Relaxed structures: P42/mnm SnO2(101) on P63/mmc InGaO3(0001)

2 cells of SnO2(101) on 6 of InGaO3(0001), with [10-1] along [01-10]; the film is strained by +4.9% and +0.4% in the plane and −1.9% along its normal. The learned potential PET-MAD placed the film on the substrate, for up to three pairs of terminations. DFT then relaxed up to 6 Å on each side of the interface, with the rest of the substrate held and the rest of the film rigid, and the same atoms of each slab alone.

The interface (18 Ga, 18 In, 110 O and 28 Sn atoms), relaxed in r2SCAN+rVV10:
174
Lattice="-4.9823 -2.8765 0 4.9823 -8.6296 0 0 0 50.4" pbc="T T F"
O 1.264 -8.862 6.767
O -0.396 -5.986 6.767
O -2.057 -3.109 6.767
Ga 0.373 -7.459 7.467
Ga -1.288 -4.582 7.467
Ga -2.949 -1.706 7.467
O 0.043 -7.645 9.249
O -1.617 -4.769 9.249
O -3.278 -1.892 9.249
O 3.28 -7.694 9.331
O 1.619 -4.818 9.331
O -0.042 -1.941 9.331
In 3.279 -5.777 10.287
In 1.618 -2.9 10.287
In -0.042 -0.024 10.287
In 1.691 -8.611 10.443
In 0.03 -5.734 10.443
In -1.631 -2.858 10.443
O 0.01 -9.581 11.374
O -1.651 -6.705 11.374
O -3.312 -3.828 11.374
O 3.31 -9.593 11.45
O 1.65 -6.716 11.45
O -0.011 -3.84 11.45
Ga 0 -9.588 13.367
O 1.661 -8.629 13.367
Ga -1.661 -6.712 13.367
Ga 1.661 -6.712 13.367
O 0 -5.753 13.367
O 3.321 -5.753 13.367
Ga -3.322 -3.835 13.367
Ga 0 -3.835 13.367
O -1.661 -2.876 13.367
O 1.661 -2.876 13.367
Ga -1.661 -0.959 13.367
O 0 0 13.367
O 0 -9.588 15.323
O -1.661 -6.712 15.323
O 1.661 -6.712 15.323
O -3.322 -3.835 15.323
O 0 -3.835 15.323
O -1.661 -0.959 15.323
In 1.661 -8.629 16.374
In 0 -5.753 16.374
In 3.321 -5.753 16.374
In -1.661 -2.876 16.374
In 1.661 -2.876 16.374
In 0 0 16.374
O 0 -7.671 17.426
O 3.322 -7.671 17.426
O -1.661 -4.794 17.426
O 1.661 -4.794 17.426
O -3.321 -1.918 17.426
O 0 -1.918 17.426
O 1.661 -8.629 19.381
Ga 0 -7.671 19.381
Ga 3.322 -7.671 19.381
O 0 -5.753 19.381
O 3.321 -5.753 19.381
Ga -1.661 -4.794 19.381
Ga 1.661 -4.794 19.381
O -1.661 -2.876 19.381
O 1.661 -2.876 19.381
Ga -3.321 -1.918 19.381
Ga 0 -1.918 19.381
O 0 0 19.381
O 1.613 -10.571 21.33
O 3.238 -7.684 21.25
O 0.086 -7.601 21.328
O 1.653 -4.741 21.333
O 0.053 -1.958 21.35
O -1.731 -4.796 21.46
In -1.662 -8.608 22.068
In 4.908 -8.656 22.256
In 1.597 -8.702 22.433
In 0.04 -5.68 22.416
In -1.626 -2.851 22.541
In -3.318 -5.688 22.621
O 3.28 -9.532 23.336
O -0.327 -9.618 23.375
O -1.457 -6.899 23.453
O 1.83 -6.802 23.547
O 0.079 -3.848 23.477
O -3.434 -3.55 23.637
Ga 3.28 -7.156 24.655
Ga -1.06 -6.903 25.265
Ga -3.75 -2.772 25.343
O 1.165 -9.548 25.527
O -1.791 -5.323 25.489
O 4.114 -8.399 25.621
O 3.219 -5.678 26.041
O 0.525 -6.96 26.331
O -2.031 -2.695 26.427
O -4.15 -4.312 26.452
Sn -1.067 -1.073 27.123
Sn 0.361 -8.993 27.203
Sn -2.292 -4.592 27.209
Sn 1.438 -5.421 27.28
O -2.532 -6.604 27.941
O 2.255 -8.828 28.007
O -0.279 -4.595 27.959
O -0.029 -10.798 28.071
O -0.063 -7.978 28.96
O 2.184 -6.128 29.002
O -0.412 -1.775 28.999
O -2.571 -3.785 29.076
Sn 1.862 -8.049 29.826
Sn -1.874 -7.29 29.784
Sn -0.641 -3.683 29.789
Sn -4.399 -3.008 29.792
O 1.575 -9.961 30.581
O 3.776 -8.02 30.611
O -0.883 -5.639 30.559
O 1.296 -3.693 30.569
O -1.28 -8.05 31.61
O 1.505 -7.114 31.612
O -3.771 -3.735 31.61
O -0.987 -2.799 31.612
Sn 3.421 -7.108 32.395
Sn -0.314 -6.387 32.395
Sn 0.93 -2.793 32.395
Sn -2.805 -2.073 32.395
O 0.358 -9.977 33.176
O 3.145 -9.041 33.178
O -2.133 -5.662 33.176
O 0.654 -4.726 33.178
O 0.278 -7.151 34.215
O 3.062 -6.214 34.218
O -2.214 -2.836 34.215
O 0.571 -1.9 34.218
Sn -0.004 -9.085 35
Sn 1.243 -5.488 35
Sn -2.495 -4.77 35
Sn -1.248 -1.173 35
O -0.28 -11.018 35.783
O 1.915 -9.078 35.781
O -2.771 -6.703 35.783
O -0.576 -4.763 35.781
O -0.362 -8.192 36.823
O 1.835 -6.251 36.82
O -2.854 -3.877 36.823
O -0.656 -1.937 36.82
Sn 1.554 -8.186 37.605
Sn -2.181 -7.465 37.605
Sn -0.937 -3.871 37.605
Sn -4.672 -3.15 37.605
O 1.278 -10.119 38.388
O 3.473 -8.179 38.386
O -1.213 -5.804 38.388
O 0.982 -3.864 38.386
O -1.591 -8.222 39.428
O 1.195 -7.292 39.428
O -4.082 -3.907 39.428
O -1.296 -2.977 39.428
Sn 3.109 -7.25 40.211
Sn -0.594 -6.587 40.211
Sn 0.618 -2.935 40.211
Sn -3.085 -2.272 40.211
O 0.079 -10.141 40.889
O 2.858 -9.203 40.891
O -2.412 -5.826 40.889
O 0.367 -4.888 40.891
O 0.025 -7.284 42.1
O 2.814 -6.362 42.098
O -2.466 -2.969 42.1
O 0.323 -2.047 42.098
Sn -0.114 -9.373 42.753
Sn 0.937 -5.441 42.753
Sn -2.606 -5.058 42.753
Sn -1.554 -1.126 42.753
O 1.663 -9.206 43.586
O 4.461 -8.299 43.585
O -0.828 -4.891 43.586
O 1.969 -3.984 43.585

The strained slab of P42/mnm SnO2(101) alone (56 O and 28 Sn atoms), relaxed in r2SCAN+rVV10:
84
Lattice="-4.9823 -2.8765 0 4.9823 -8.6296 0 0 0 30.24" pbc="T T F"
O 0.464 -6.946 6.54
O 3.259 -6.035 6.541
O -2.027 -2.631 6.54
O 0.768 -1.72 6.54
Sn 0.053 -8.747 7.371
Sn 1.493 -5.489 7.37
Sn -2.438 -4.433 7.37
Sn -0.997 -1.175 7.371
O -0.091 -10.841 8.023
O 2.099 -8.882 8.022
O -2.582 -6.526 8.023
O -0.392 -4.567 8.022
O -0.15 -7.983 9.228
O 2.054 -6.048 9.227
O -2.642 -3.668 9.227
O -0.437 -1.734 9.228
Sn 1.805 -7.999 9.913
Sn -1.965 -7.223 9.914
Sn -0.686 -3.685 9.913
Sn -4.456 -2.908 9.914
O 1.524 -9.9 10.691
O 3.721 -7.955 10.691
O -0.967 -5.586 10.691
O 1.23 -3.64 10.691
O -1.344 -8.006 11.731
O 1.441 -7.07 11.734
O -3.835 -3.691 11.731
O -1.05 -2.755 11.734
Sn 3.357 -7.064 12.516
Sn -0.378 -6.343 12.516
Sn 0.866 -2.749 12.516
Sn -2.869 -2.029 12.516
O 0.294 -9.933 13.297
O 3.081 -8.997 13.299
O -2.197 -5.619 13.297
O 0.59 -4.682 13.299
O 0.214 -7.107 14.336
O 2.999 -6.171 14.339
O -2.277 -2.792 14.336
O 0.508 -1.856 14.339
Sn -0.067 -9.041 15.121
Sn 1.18 -5.444 15.121
Sn -2.558 -4.726 15.121
Sn -1.311 -1.129 15.121
O 1.852 -9.034 15.902
O 4.639 -8.097 15.904
O -0.639 -4.719 15.902
O 2.148 -3.783 15.904
O -0.426 -8.148 16.944
O 1.772 -6.207 16.942
O -2.917 -3.833 16.944
O -0.719 -1.893 16.942
Sn 1.49 -8.142 17.727
Sn -2.245 -7.421 17.727
Sn -1.001 -3.827 17.727
Sn -4.736 -3.107 17.727
O 1.214 -10.075 18.51
O 3.409 -8.135 18.508
O -1.277 -5.76 18.51
O 0.918 -3.82 18.508
O -1.654 -8.178 19.55
O 1.132 -7.248 19.549
O -4.146 -3.863 19.55
O -1.359 -2.933 19.549
Sn 3.045 -7.206 20.332
Sn -0.657 -6.543 20.333
Sn 0.554 -2.891 20.332
Sn -3.149 -2.228 20.333
O 0.015 -10.097 21.01
O 2.794 -9.159 21.013
O -2.476 -5.782 21.01
O 0.303 -4.844 21.013
O -0.039 -7.24 22.221
O 2.75 -6.318 22.22
O -2.53 -2.925 22.221
O 0.259 -2.003 22.22
Sn -0.178 -9.329 22.874
Sn 0.873 -5.397 22.875
Sn -2.669 -5.014 22.874
Sn -1.618 -1.083 22.875
O 1.599 -9.162 23.708
O 4.397 -8.255 23.706
O -0.892 -4.847 23.708
O 1.906 -3.94 23.706
